Relaxed point defects in BaTa2Se4 (Pbcm)

Each is one defect in a periodic cell, named by the atoms that it adds and removes. Nearby atoms may have rearranged, and its site needn't be the most stable one. Unless it was free, the lattice is the bulk crystal's, which may come from another functional.

One interstitial Ta atom (Ba16Se64Ta33, charge -1), loosely relaxed in r2SCAN:
113
Lattice="0 0 -14.092 12.2405 0 -7.046 0 -16.3035 0" pbc="T T T"
Se 12.185 -13.828 -21.09
Ba 11.021 -8.112 -19.403
Se 9.314 -2.423 -19.366
Ta 11.17 -12.137 -19.347
Se 9.065 -10.555 -19.272
Se 9.216 -13.792 -19.21
Se 6.098 -13.757 -17.577
Se 12.21 -13.792 -17.614
Se 6.093 -10.553 -17.595
Ta 10.285 -4.14 -17.647
Se 6.184 -2.468 -17.573
Ta 8.205 -12.178 -17.38
Ba 11.18 -0.18 -16.012
Ta 11.253 -12.078 -15.885
Ba 7.27 -8.156 -15.869
Se 9.333 -5.808 -15.872
Se 3.18 -5.737 -15.872
Ta 7.243 -4.153 -15.861
Se 9.264 -2.599 -15.868
Ba 4.958 -16.244 -15.826
Se 8.129 -15.876 -15.828
Ta 5.014 -12.164 -15.848
Se 9.278 -10.414 -15.765
Ta 9.336 -13.831 -15.106
Se 12.027 -13.868 -14.118
Ta 1.989 -12.172 -14.075
Se 5.887 -10.39 -14.111
Se 0.063 -5.697 -14.102
Se 6.191 -5.725 -14.069
Ta 4.141 -4.087 -14.106
Ta 10.284 -4.142 -14.09
Se 6.192 -2.478 -14.144
Se 0.082 -2.416 -14.124
Se 6.049 -13.679 -14.025
Ta 8.016 -11.907 -13.973
Ba 7.341 0 -12.501
Se 9.146 -13.748 -12.374
Ta 1.12 -4.047 -12.375
Se 3.198 -2.403 -12.365
Se 9.319 -2.433 -12.364
Ba 1.242 -16.241 -12.333
Se 3.09 -13.77 -12.311
Ta 5.017 -12.076 -12.296
Ta 11.143 -12.136 -12.335
Se 2.929 -10.491 -12.308
Ba 11.12 -8.067 -12.349
Se 3.071 -5.684 -12.343
Se 9.173 -5.708 -12.316
Ta 7.224 -4.042 -12.337
Se 9.099 -10.416 -12.182
Ba 4.942 -8.077 -12.234
Se 6.071 -13.816 -10.605
Se 12.158 -13.843 -10.601
Se 0.013 -10.461 -10.635
Se 0.115 -5.732 -10.626
Se 6.206 -5.676 -10.569
Ta 10.263 -4.064 -10.579
Ta 4.151 -4.05 -10.586
Se 0.102 -2.489 -10.618
Se 6.206 -2.408 -10.578
Ta 2.022 -12.169 -10.54
Ta 8.107 -12.159 -10.534
Se 12.181 -10.572 -10.534
Se 6.057 -10.539 -10.476
Ba 5.022 -16.283 -8.801
Ba 11.068 -16.289 -8.789
Se 2.961 -13.881 -8.795
Se 9.067 -13.864 -8.783
Ta 5.057 -12.254 -8.77
Ta 11.153 -12.247 -8.796
Ba 1.228 -8.155 -8.84
Ba 7.342 -8.136 -8.777
Se 3.214 -5.713 -8.822
Se 9.302 -5.706 -8.816
Ta 1.128 -4.111 -8.833
Ta 7.222 -4.068 -8.802
Se 3.077 -2.424 -8.829
Se 9.196 -2.433 -8.825
Se 3.099 -10.601 -8.739
Se 9.196 -10.597 -8.728
Se 12.171 -10.562 -7.067
Se 0.122 -5.719 -7.051
Ta 10.263 -4.055 -7.059
Ta 4.146 -4.041 -7.053
Se 0.076 -2.467 -7.079
Se 6.093 -13.857 -6.968
Ta 1.968 -12.229 -7.036
Ta 8.142 -12.218 -6.973
Se 6.097 -10.589 -7.03
Se 0.001 -10.523 -7.014
Se 6.184 -5.681 -7.035
Se 6.206 -2.396 -7.042
Ba 1.171 -16.272 -5.332
Se 3.067 -13.839 -5.264
Ta 5.034 -12.164 -5.262
Se 2.941 -10.568 -5.28
Ba 4.931 -8.142 -5.292
Se 3.072 -5.68 -5.312
Se 9.161 -5.692 -5.33
Ta 1.111 -4.035 -5.289
Ta 7.214 -4.031 -5.286
Se 3.183 -2.395 -5.283
Ba 7.373 -16.251 -5.079
Se 6.186 -5.718 -3.565
Ta 1.978 -12.214 -3.52
Se 0.079 -5.692 -3.543
Ta 4.135 -4.08 -3.536
Se 0.074 -2.42 -3.518
Se 3.026 -10.568 -1.779
Ta 1.108 -4.091 -1.772
Se 3.086 -2.453 -1.777
Se 2.953 -13.835 -1.734
Ba 1.173 -8.137 -1.749

One interstitial Ta atom (Ba16Se64Ta33, charge -3), loosely relaxed in r2SCAN:
113
Lattice="0 0 -14.092 12.2405 0 -7.046 0 -16.3035 0" pbc="T T T"
Se 12.179 -13.82 -21.093
Ba 11.004 -8.124 -19.438
Se 9.312 -2.412 -19.39
Ta 11.193 -12.132 -19.324
Se 9.241 -13.804 -19.19
Se 9.064 -10.572 -19.215
Ta 10.286 -4.127 -17.666
Se 6.093 -10.553 -17.563
Se 6.184 -2.47 -17.579
Se 6.094 -13.762 -17.549
Ta 8.22 -12.219 -17.352
Ba 11.146 -0.084 -16.068
Ta 11.35 -12.149 -15.978
Ba 7.349 -8.224 -15.862
Se 9.342 -5.806 -15.897
Se 3.18 -5.745 -15.897
Ta 7.253 -4.159 -15.875
Se 9.26 -2.581 -15.888
Ba 4.972 -16.227 -15.804
Ta 4.993 -12.173 -15.807
Se 8.156 -15.775 -15.746
Se 9.3 -10.548 -15.681
Ta 9.399 -13.717 -14.995
Se 6.196 -2.491 -14.163
Se 12.039 -13.868 -14.103
Ta 1.987 -12.167 -14.063
Se 12.227 -10.557 -14.076
Se 5.835 -10.351 -14.102
Se 0.062 -5.693 -14.122
Se 6.202 -5.747 -14.089
Ta 4.149 -4.1 -14.129
Ta 10.282 -4.135 -14.116
Se 5.983 -13.702 -13.986
Ta 7.895 -11.948 -13.887
Ba 7.346 -16.266 -12.545
Ba 1.262 -16.247 -12.383
Ba 11.116 -8.109 -12.38
Se 3.065 -5.686 -12.364
Ta 1.116 -4.042 -12.391
Ta 7.228 -4.05 -12.358
Se 3.204 -2.412 -12.391
Se 9.316 -2.433 -12.383
Se 3.082 -13.759 -12.287
Se 9.142 -13.754 -12.281
Ta 4.993 -12.063 -12.284
Ta 11.131 -12.148 -12.293
Se 2.913 -10.476 -12.295
Se 9.184 -5.713 -12.339
Se 9.077 -10.426 -12.154
Ba 4.929 -8.08 -12.224
Se 0.035 -13.837 -10.627
Se 6.057 -13.806 -10.586
Se 12.161 -13.849 -10.585
Se 0.019 -10.402 -10.65
Se 0.111 -5.728 -10.647
Se 6.214 -5.679 -10.585
Ta 4.154 -4.055 -10.606
Ta 10.265 -4.066 -10.601
Se 0.099 -2.475 -10.627
Se 6.207 -2.408 -10.601
Ta 2.012 -12.156 -10.528
Ta 8.091 -12.152 -10.485
Se 12.173 -10.561 -10.528
Se 6.039 -10.528 -10.454
Ta 1.128 -4.107 -8.855
Se 3.083 -2.421 -8.854
Se 9.192 -2.431 -8.851
Ba 5.041 -16.268 -8.802
Ba 11.048 -16.278 -8.8
Se 2.971 -13.882 -8.782
Ta 11.143 -12.242 -8.794
Ba 1.212 -8.173 -8.843
Ba 7.332 -8.147 -8.781
Se 3.211 -5.717 -8.844
Se 9.299 -5.706 -8.835
Ta 7.22 -4.068 -8.817
Se 9.055 -13.858 -8.746
Ta 5.056 -12.247 -8.746
Se 3.102 -10.592 -8.718
Se 9.191 -10.584 -8.689
Se 12.168 -10.563 -7.067
Se 0.117 -5.715 -7.071
Ta 10.26 -4.051 -7.082
Ta 4.149 -4.042 -7.077
Se 0.068 -2.454 -7.115
Se 6.208 -2.392 -7.052
Ta 1.973 -12.235 -7.024
Se 6.102 -10.583 -7.002
Se 6.187 -5.684 -7.043
Se 6.095 -13.853 -6.942
Ta 8.149 -12.214 -6.937
Ba 1.169 -16.261 -5.36
Se 2.935 -10.565 -5.267
Ba 4.935 -8.159 -5.262
Se 3.072 -5.683 -5.339
Se 9.165 -5.682 -5.349
Ta 1.109 -4.031 -5.317
Ta 7.217 -4.029 -5.297
Se 3.184 -2.398 -5.303
Se 3.07 -13.839 -5.244
Ta 5.032 -12.16 -5.237
Ba 7.377 -16.229 -5.038
Se 0.08 -5.698 -3.573
Se 6.202 -5.732 -3.572
Ta 4.141 -4.09 -3.558
Ta 1.968 -12.212 -3.507
Se 0.075 -2.416 -3.54
Se 3.019 -10.568 -1.772
Ba 1.173 -8.144 -1.756
Ta 1.113 -4.094 -1.799
Se 3.097 -2.461 -1.798
Se 2.935 -13.84 -1.721
Se 0.084 -2.416 -0.06

One interstitial Ta atom (Ba16Se64Ta33, charge -2, atomic moments summing to 0.5 μB), loosely relaxed in r2SCAN:
113
Lattice="0 0 -14.092 12.2405 0 -7.046 0 -16.3035 0" pbc="T T T"
Se 12.186 -13.826 -21.096
Ba 11.01 -8.122 -19.41
Se 9.311 -2.418 -19.368
Ta 11.179 -12.135 -19.344
Se 9.064 -10.568 -19.25
Se 9.227 -13.799 -19.208
Se 6.098 -13.756 -17.571
Se 12.235 -13.8 -17.635
Se 6.101 -10.552 -17.589
Ta 10.283 -4.136 -17.647
Se 6.181 -2.471 -17.57
Ta 8.224 -12.201 -17.361
Ba 11.15 -0.135 -16.044
Ta 11.271 -12.106 -15.918
Ba 7.281 -8.175 -15.866
Se 9.333 -5.811 -15.876
Se 3.177 -5.74 -15.875
Ta 7.243 -4.158 -15.862
Se 9.258 -2.595 -15.868
Ba 4.962 -16.233 -15.816
Se 8.122 -15.845 -15.808
Ta 5.011 -12.164 -15.836
Se 9.287 -10.44 -15.747
Ta 9.373 -13.818 -15.04
Se 12.04 -13.866 -14.112
Ta 1.991 -12.169 -14.08
Se 12.236 -10.536 -14.071
Se 5.872 -10.37 -14.109
Se 0.059 -5.697 -14.104
Se 6.191 -5.735 -14.07
Ta 4.14 -4.093 -14.108
Ta 10.281 -4.142 -14.095
Se 6.189 -2.488 -14.149
Se 0.08 -2.414 -14.13
Se 6.038 -13.682 -14.02
Ta 7.985 -11.924 -13.964
Ba 7.348 -16.285 -12.537
Ba 11.12 -8.085 -12.358
Ta 1.115 -4.045 -12.376
Se 3.196 -2.404 -12.369
Se 9.316 -2.436 -12.366
Ba 1.243 -16.239 -12.343
Se 3.092 -13.769 -12.313
Se 9.152 -13.754 -12.331
Ta 5.014 -12.072 -12.299
Ta 11.142 -12.14 -12.322
Se 2.927 -10.489 -12.312
Se 3.066 -5.685 -12.343
Se 9.175 -5.713 -12.318
Ta 7.224 -4.047 -12.341
Se 9.094 -10.425 -12.18
Ba 4.934 -8.082 -12.229
Se 6.07 -13.812 -10.604
Se 12.165 -13.843 -10.597
Se 0.023 -10.444 -10.643
Se 0.111 -5.732 -10.629
Se 6.207 -5.677 -10.572
Ta 4.15 -4.05 -10.588
Ta 10.262 -4.066 -10.582
Se 0.099 -2.485 -10.615
Se 6.206 -2.406 -10.586
Ta 2.027 -12.166 -10.543
Ta 8.103 -12.155 -10.519
Se 12.181 -10.566 -10.534
Se 6.055 -10.534 -10.474
Ba 5.037 -16.276 -8.807
Ba 11.057 -16.282 -8.796
Se 2.968 -13.882 -8.796
Se 9.064 -13.859 -8.773
Ta 5.059 -12.251 -8.767
Ta 11.152 -12.243 -8.798
Ba 1.223 -8.163 -8.84
Ba 7.335 -8.142 -8.78
Se 3.212 -5.714 -8.826
Se 9.298 -5.706 -8.816
Ta 1.127 -4.11 -8.836
Ta 7.219 -4.067 -8.804
Se 3.078 -2.422 -8.832
Se 9.192 -2.432 -8.829
Se 3.104 -10.596 -8.742
Se 9.197 -10.589 -8.718
Se 12.172 -10.561 -7.068
Se 0.119 -5.72 -7.055
Ta 10.26 -4.053 -7.061
Ta 4.146 -4.042 -7.057
Se 0.068 -2.461 -7.091
Se 6.096 -13.854 -6.963
Ta 1.974 -12.227 -7.04
Ta 8.146 -12.215 -6.965
Se 6.1 -10.585 -7.026
Se 6.185 -5.683 -7.035
Se 6.203 -2.394 -7.042
Ba 1.169 -16.268 -5.344
Se 3.069 -13.837 -5.264
Ta 5.035 -12.16 -5.259
Se 2.941 -10.564 -5.283
Ba 4.934 -8.152 -5.285
Se 3.07 -5.683 -5.317
Se 9.161 -5.688 -5.331
Ta 1.107 -4.034 -5.296
Ta 7.213 -4.03 -5.286
Se 3.18 -2.397 -5.286
Ba 7.368 -16.241 -5.056
Se 6.187 -5.723 -3.566
Ta 1.978 -12.21 -3.521
Se 0.078 -5.695 -3.549
Ta 4.134 -4.085 -3.539
Se 0.072 -2.419 -3.522
Se 3.029 -10.565 -1.783
Ta 1.108 -4.092 -1.776
Se 3.088 -2.456 -1.779
Se 2.951 -13.833 -1.738
Ba 1.175 -8.141 -1.747

One interstitial Se atom (Ba16Se65Ta32, charge -2), relaxed in r2SCAN:
113
Lattice="0 0 -14.092 12.2405 0 -7.046 0 -16.3035 0" pbc="T T T"
Se 9.191 -13.85 -19.378
Ta 11.171 -12.212 -19.386
Ba 11.008 -8.132 -19.388
Se 9.255 -2.426 -19.389
Se 12.185 -13.864 -17.592
Ta 8.134 -12.21 -17.618
Se 12.204 -10.586 -17.635
Ta 10.207 -4.094 -17.63
Se 6.141 -2.451 -17.591
Ta 5.055 -12.238 -15.857
Ta 11.189 -12.198 -15.855
Se 9.229 -10.542 -15.899
Se 3.15 -5.759 -15.851
Se 9.255 -5.785 -15.901
Ta 7.176 -4.14 -15.856
Se 9.096 -13.815 -15.821
Se 3.107 -10.572 -15.824
Ba 7.283 -8.184 -15.83
Se 9.162 -2.506 -15.833
Ba 4.933 -0.015 -15.763
Ba 11.02 -16.292 -15.548
Se 6.112 -13.821 -14.067
Ta 2.007 -12.228 -14.105
Ta 8.112 -12.097 -14.116
Se 6.028 -10.546 -14.106
Se 12.222 -10.502 -14.133
Se 6.088 -5.763 -14.128
Se 0.015 -5.718 -14.071
Ta 10.209 -4.191 -14.097
Ta 4.077 -4.08 -14.1
Se 6.162 -2.481 -14.09
Se 12.238 -13.73 -14.041
Se 10.598 -0.022 -12.354
Ba 1.048 -16.285 -12.339
Ba 7.549 -16.295 -12.341
Se 3.067 -13.866 -12.335
Se 9.134 -13.606 -12.332
Ta 5.028 -12.178 -12.34
Ta 11.162 -12.062 -12.34
Se 2.941 -10.574 -12.337
Se 9.049 -10.416 -12.333
Ba 4.874 -8.113 -12.341
Ba 11.118 -8.11 -12.342
Se 9.087 -5.847 -12.346
Se 2.981 -5.684 -12.345
Ta 7.109 -4.188 -12.341
Ta 1.024 -4.026 -12.343
Se 9.16 -2.671 -12.345
Se 3.111 -2.399 -12.345
Se 6.111 -13.822 -10.608
Se 12.239 -13.731 -10.637
Ta 2.008 -12.227 -10.572
Ta 8.11 -12.096 -10.556
Se 6.025 -10.545 -10.568
Se 6.089 -5.763 -10.56
Se 0.017 -5.721 -10.62
Ta 10.208 -4.189 -10.588
Ta 4.075 -4.08 -10.583
Se 6.16 -2.48 -10.597
Se 12.219 -10.502 -10.542
Se 0.004 -2.439 -10.524
Ba 11.027 -16.292 -9.146
Ba 1.192 -8.175 -8.885
Ba 7.283 -8.183 -8.851
Se 9.162 -2.503 -8.858
Ba 4.934 -0.014 -8.915
Se 2.968 -13.861 -8.786
Se 9.095 -13.819 -8.848
Ta 5.055 -12.24 -8.821
Ta 11.187 -12.201 -8.824
Se 3.109 -10.572 -8.846
Se 9.228 -10.544 -8.765
Se 3.155 -5.763 -8.836
Se 9.255 -5.783 -8.789
Ta 1.068 -4.157 -8.83
Ta 7.176 -4.138 -8.826
Se 3.019 -2.472 -8.802
Se 12.183 -13.866 -7.083
Ta 8.133 -12.213 -7.055
Ta 2.038 -12.137 -7.066
Se 6.091 -10.579 -7.071
Se 0.052 -5.789 -7.076
Ta 4.106 -4.119 -7.064
Ta 10.208 -4.092 -7.056
Se 0.041 -2.561 -7.067
Se 6.142 -2.45 -7.094
Se 6.076 -13.86 -7.047
Se 12.205 -10.588 -7.04
Se 6.164 -5.727 -7.046
Ba 7.287 -16.293 -5.294
Se 3.072 -13.759 -5.287
Ta 5.067 -12.169 -5.293
Se 9.09 -10.577 -5.29
Se 3.003 -10.502 -5.29
Ba 4.998 -8.129 -5.295
Se 3.05 -5.762 -5.299
Se 9.126 -5.701 -5.3
Ta 1.066 -4.141 -5.298
Ta 7.17 -4.047 -5.295
Se 3.147 -2.508 -5.296
Ba 1.319 -0.014 -5.318
Se 6.08 -13.858 -3.534
Ta 2.036 -12.137 -3.52
Se 6.09 -10.577 -3.51
Se 0.053 -5.788 -3.523
Se 6.166 -5.728 -3.549
Ta 4.106 -4.12 -3.527
Se 0.04 -2.558 -3.536
Se 2.969 -13.859 -1.796
Ta 1.063 -4.153 -1.763
Se 3.018 -2.474 -1.795
Ba 1.189 -8.173 -1.707
Se 0.003 -2.434 -0.072

Ba in place of one Ta atom (Ba17Se64Ta31, charge +1), relaxed in r2SCAN:
112
Lattice="0 0 -14.092 12.2405 0 -7.046 0 -16.3035 0" pbc="T T T"
Se 9.273 -2.425 -19.379
Se 9.136 -13.862 -19.343
Ta 11.039 -12.193 -19.332
Ba 11.004 -8.106 -19.314
Se 12.204 -13.86 -17.629
Ta 8.142 -12.235 -17.608
Se 12.214 -10.613 -17.604
Se 6.161 -5.702 -17.622
Ta 10.223 -4.073 -17.613
Se 6.157 -2.446 -17.613
Ta 5.199 -12.238 -16.065
Ta 11.185 -12.262 -15.862
Se 3.147 -5.73 -15.854
Se 9.266 -5.732 -15.859
Ta 7.186 -4.102 -15.851
Se 9.152 -2.454 -15.853
Ba 5.005 -0.065 -15.869
Ba 11.064 -0.035 -15.863
Se 9.091 -13.885 -15.825
Se 9.208 -10.616 -15.824
Ba 7.293 -8.165 -15.821
Ba 2.081 -12.223 -14.161
Se 12.183 -13.87 -14.063
Se 6.012 -13.82 -14.092
Ta 8.104 -12.233 -14.082
Se 6.016 -10.636 -14.106
Se 12.185 -10.591 -14.1
Se 0.028 -5.714 -14.068
Se 6.153 -5.702 -14.085
Ta 4.095 -4.076 -14.089
Ta 10.221 -4.079 -14.089
Se 6.156 -2.453 -14.096
Ba 1.194 -16.261 -12.38
Ba 7.289 -16.288 -12.361
Se 9.219 -13.857 -12.34
Ta 11.183 -12.198 -12.31
Se 9.096 -10.573 -12.345
Ba 4.986 -8.104 -12.317
Ba 11.073 -8.125 -12.294
Se 3.027 -5.701 -12.333
Se 9.151 -5.707 -12.335
Ta 7.188 -4.053 -12.328
Ta 1.063 -4.044 -12.333
Se 3.143 -2.419 -12.332
Se 9.266 -2.422 -12.328
Ta 5.145 -12.21 -12.152
Se 3.259 -13.983 -11.999
Se 3.12 -10.511 -11.989
Ta 8.152 -12.231 -10.57
Se 0.036 -5.702 -10.583
Se 6.152 -5.707 -10.579
Ta 4.095 -4.075 -10.57
Ta 10.22 -4.085 -10.569
Se 0.038 -2.436 -10.565
Se 6.157 -2.449 -10.564
Se 6.18 -13.895 -10.508
Se 6.163 -10.554 -10.491
Se 12.229 -10.629 -10.514
Ta 2.056 -12.247 -10.399
Ba 11.011 -0.054 -8.863
Ba 4.911 -0.047 -8.859
Se 9.007 -13.932 -8.823
Ta 5.081 -12.256 -8.804
Ta 10.992 -12.278 -8.807
Se 9.125 -10.581 -8.835
Ba 1.202 -8.168 -8.829
Se 3.141 -5.728 -8.812
Se 9.27 -5.733 -8.807
Ta 1.054 -4.105 -8.805
Ta 7.177 -4.114 -8.805
Se 3.015 -2.459 -8.811
Se 9.137 -2.47 -8.81
Se 2.998 -13.904 -8.706
Se 3.116 -10.603 -8.714
Ba 7.282 -8.106 -8.748
Ta 8.134 -12.231 -7.055
Se 6.097 -10.588 -7.061
Se 11.877 -10.503 -7.068
Se 6.135 -2.45 -7.077
Se 0.031 -2.44 -7.054
Se 11.884 -13.963 -7.007
Se 6.094 -13.869 -7.045
Ta 2.004 -12.23 -7.048
Se 0.029 -5.718 -7.036
Se 6.134 -5.701 -7.022
Ta 4.085 -4.077 -7.045
Ta 10.22 -4.079 -7.043
Se 3.138 -13.877 -5.422
Se 3.016 -10.534 -5.433
Ba 7.301 -0.046 -5.364
Ta 5.083 -12.2 -5.303
Se 9.029 -10.557 -5.266
Se 3.017 -5.695 -5.285
Se 9.135 -5.687 -5.286
Ta 1.054 -4.053 -5.281
Ta 7.177 -4.04 -5.288
Se 3.14 -2.425 -5.284
Ba 1.199 -16.294 -5.248
Ba 4.923 -8.095 -5.236
Ta 2.117 -12.21 -3.77
Se 6.169 -13.913 -3.624
Se 6.203 -10.554 -3.607
Se 0.007 -13.817 -3.493
Se 0.041 -5.72 -3.521
Ta 4.099 -4.076 -3.521
Se 0.034 -2.457 -3.509
Se 3.165 -13.972 -2.174
Se 3.308 -10.429 -2.16
Se 3.03 -2.452 -1.763
Ba 1.205 -8.189 -1.688
Ta 1.064 -4.109 -1.75
Se 0.027 -2.44 -0.019

Ba in place of one Ta atom (Ba17Se64Ta31, charge -1, atomic moments summing to 1.2 μB), loosely relaxed in r2SCAN:
112
Lattice="0 0 -14.092 12.2405 0 -7.046 0 -16.3035 0" pbc="T T T"
Se 9.273 -2.423 -19.379
Se 9.151 -13.864 -19.348
Ta 11.058 -12.187 -19.345
Ba 11.012 -8.137 -19.31
Se 12.193 -13.86 -17.622
Ta 8.149 -12.238 -17.615
Se 12.206 -10.615 -17.595
Se 6.163 -5.708 -17.626
Ta 10.226 -4.073 -17.614
Se 6.158 -2.444 -17.611
Ta 5.153 -12.248 -16.032
Ta 11.17 -12.264 -15.852
Se 3.145 -5.737 -15.852
Se 9.267 -5.735 -15.858
Ta 7.189 -4.102 -15.853
Se 9.156 -2.451 -15.854
Ba 5.004 -0.034 -15.859
Ba 11.069 -0.013 -15.86
Se 9.086 -13.896 -15.83
Se 9.208 -10.608 -15.835
Ba 7.287 -8.188 -15.827
Se 12.182 -13.875 -14.067
Se 6.03 -13.824 -14.083
Ba 2.092 -12.229 -14.134
Ta 8.115 -12.231 -14.091
Se 6.032 -10.634 -14.101
Se 12.185 -10.585 -14.109
Se 0.032 -5.717 -14.069
Se 6.157 -5.705 -14.087
Ta 4.099 -4.076 -14.091
Ta 10.225 -4.077 -14.09
Se 6.161 -2.451 -14.097
Ba 7.286 -16.267 -12.358
Ba 1.188 -16.231 -12.382
Se 9.211 -13.855 -12.341
Ta 11.171 -12.194 -12.328
Se 9.087 -10.565 -12.349
Ba 4.988 -8.13 -12.325
Ba 11.072 -8.145 -12.312
Se 3.033 -5.702 -12.335
Se 9.157 -5.706 -12.336
Ta 7.191 -4.054 -12.328
Ta 1.066 -4.043 -12.335
Se 3.144 -2.415 -12.335
Se 9.267 -2.419 -12.328
Ta 5.135 -12.208 -12.169
Se 3.269 -14.015 -11.995
Se 3.111 -10.478 -11.982
Se 12.216 -13.83 -10.572
Ta 8.15 -12.224 -10.57
Se 0.041 -5.702 -10.585
Se 6.155 -5.712 -10.581
Ta 4.1 -4.074 -10.573
Ta 10.226 -4.083 -10.57
Se 0.041 -2.432 -10.567
Se 6.162 -2.447 -10.562
Se 6.178 -13.882 -10.512
Se 6.151 -10.56 -10.492
Se 12.202 -10.61 -10.543
Ta 2.045 -12.246 -10.411
Ba 4.911 -0.017 -8.866
Ba 11.013 -0.02 -8.87
Se 9.021 -13.914 -8.821
Ta 5.073 -12.259 -8.796
Ta 11.035 -12.274 -8.822
Se 9.143 -10.592 -8.829
Ba 1.207 -8.193 -8.844
Ba 7.292 -8.136 -8.751
Se 3.141 -5.728 -8.814
Se 9.272 -5.734 -8.808
Ta 1.058 -4.1 -8.806
Ta 7.18 -4.114 -8.805
Se 3.024 -2.456 -8.811
Se 9.144 -2.467 -8.81
Se 2.985 -13.908 -8.712
Se 3.114 -10.602 -8.718
Ta 2.007 -12.229 -7.056
Se 6.092 -10.586 -7.061
Se 11.901 -10.48 -7.071
Se 0.037 -2.435 -7.052
Se 6.141 -2.445 -7.077
Se 11.899 -13.982 -7.012
Se 6.09 -13.873 -7.042
Ta 8.126 -12.23 -7.048
Se 0.034 -5.719 -7.04
Se 6.138 -5.71 -7.021
Ta 4.092 -4.077 -7.047
Ta 10.226 -4.078 -7.045
Se 3.121 -13.86 -5.401
Se 2.994 -10.548 -5.409
Ba 7.3 -0.017 -5.352
Ta 5.08 -12.199 -5.31
Se 9.032 -10.555 -5.267
Se 3.024 -5.699 -5.287
Se 9.144 -5.689 -5.287
Ta 1.059 -4.054 -5.283
Ta 7.18 -4.042 -5.288
Se 3.143 -2.426 -5.283
Ba 1.212 -16.265 -5.241
Ba 4.914 -8.136 -5.226
Ta 2.072 -12.21 -3.719
Se 6.155 -13.904 -3.61
Se 6.189 -10.574 -3.588
Se 0.043 -5.723 -3.525
Ta 4.101 -4.079 -3.519
Se 0.041 -2.453 -3.509
Se 3.126 -14.011 -2.157
Se 3.292 -10.41 -2.133
Ta 1.068 -4.11 -1.752
Se 3.036 -2.451 -1.763
Ba 1.193 -8.222 -1.697
Se 0.032 -2.436 -0.024

Ba in place of one Ta atom (Ba17Se64Ta31, charge -3), relaxed in r2SCAN:
112
Lattice="0 0 -14.092 12.2405 0 -7.046 0 -16.3035 0" pbc="T T T"
Ta 11.048 -12.182 -19.361
Se 9.267 -2.421 -19.38
Se 9.155 -13.87 -19.35
Ba 11.008 -8.164 -19.299
Se 12.196 -13.85 -17.63
Ta 8.152 -12.241 -17.619
Se 12.212 -10.626 -17.606
Se 6.161 -5.71 -17.626
Ta 10.226 -4.072 -17.614
Se 6.154 -2.44 -17.607
Ta 5.142 -12.254 -15.981
Ba 11.081 -16.293 -15.869
Ta 11.173 -12.265 -15.853
Se 3.141 -5.741 -15.851
Se 9.263 -5.738 -15.857
Ta 7.19 -4.099 -15.855
Se 9.161 -2.447 -15.853
Ba 5.003 -16.295 -15.847
Se 9.093 -13.901 -15.832
Se 9.217 -10.602 -15.843
Ba 7.278 -8.22 -15.83
Se 12.186 -13.88 -14.072
Se 6.057 -13.834 -14.082
Ba 2.055 -12.229 -14.099
Ta 8.124 -12.228 -14.095
Se 6.057 -10.626 -14.101
Se 12.192 -10.58 -14.115
Se 0.031 -5.72 -14.068
Se 6.159 -5.704 -14.091
Ta 4.099 -4.077 -14.092
Ta 10.227 -4.078 -14.092
Se 6.16 -2.448 -14.098
Ba 1.186 -16.2 -12.395
Ba 7.283 -16.239 -12.358
Se 9.091 -10.556 -12.353
Se 9.217 -13.855 -12.341
Ta 11.173 -12.192 -12.335
Ba 5 -8.163 -12.343
Ba 11.081 -8.166 -12.325
Se 3.039 -5.704 -12.335
Se 9.16 -5.708 -12.336
Ta 7.191 -4.054 -12.33
Ta 1.068 -4.043 -12.339
Se 3.141 -2.413 -12.337
Se 9.266 -2.417 -12.33
Ta 5.135 -12.206 -12.208
Se 3.276 -14.038 -12.009
Se 3.101 -10.443 -11.983
Se 12.209 -13.833 -10.583
Ta 8.151 -12.22 -10.57
Se 12.192 -10.603 -10.556
Se 0.043 -5.7 -10.587
Se 6.154 -5.714 -10.584
Ta 4.101 -4.073 -10.575
Ta 10.227 -4.083 -10.571
Se 0.041 -2.43 -10.571
Se 6.163 -2.445 -10.564
Se 6.173 -13.869 -10.524
Se 6.14 -10.568 -10.501
Ta 2.062 -12.242 -10.415
Ba 4.914 -16.295 -8.878
Ba 11.015 -16.294 -8.888
Ba 1.221 -8.222 -8.873
Se 9.024 -13.908 -8.823
Ta 5.067 -12.264 -8.793
Ta 11.054 -12.275 -8.832
Se 9.154 -10.595 -8.827
Ba 7.293 -8.166 -8.76
Se 3.138 -5.726 -8.815
Se 9.267 -5.734 -8.809
Ta 1.059 -4.096 -8.808
Ta 7.179 -4.113 -8.806
Se 3.03 -2.453 -8.811
Se 9.149 -2.465 -8.811
Se 2.979 -13.913 -8.71
Se 3.121 -10.6 -8.71
Ta 2.014 -12.23 -7.051
Se 6.091 -10.59 -7.06
Se 11.899 -10.45 -7.073
Se 0.039 -2.431 -7.051
Se 6.141 -2.441 -7.077
Se 11.897 -14.006 -7.018
Se 6.088 -13.874 -7.04
Ta 8.127 -12.232 -7.046
Se 0.037 -5.723 -7.047
Se 6.14 -5.714 -7.023
Ta 4.094 -4.077 -7.046
Ta 10.226 -4.077 -7.046
Se 3.117 -13.853 -5.379
Se 2.984 -10.555 -5.383
Ba 7.291 -16.294 -5.343
Ta 5.075 -12.2 -5.311
Se 9.02 -10.55 -5.269
Se 3.03 -5.703 -5.288
Se 9.146 -5.69 -5.288
Ta 1.059 -4.059 -5.285
Ta 7.178 -4.042 -5.288
Se 3.139 -2.428 -5.283
Ba 1.22 -16.235 -5.228
Ba 4.915 -8.167 -5.221
Ta 2.05 -12.215 -3.68
Se 6.143 -13.894 -3.591
Se 6.175 -10.593 -3.57
Se 0.042 -5.727 -3.526
Ta 4.1 -4.081 -3.518
Se 0.044 -2.455 -3.511
Se 3.101 -14.016 -2.112
Se 3.281 -10.417 -2.085
Ta 1.069 -4.111 -1.754
Se 3.04 -2.449 -1.763
Ba 1.186 -8.259 -1.696
Se 0.032 -2.435 -0.029
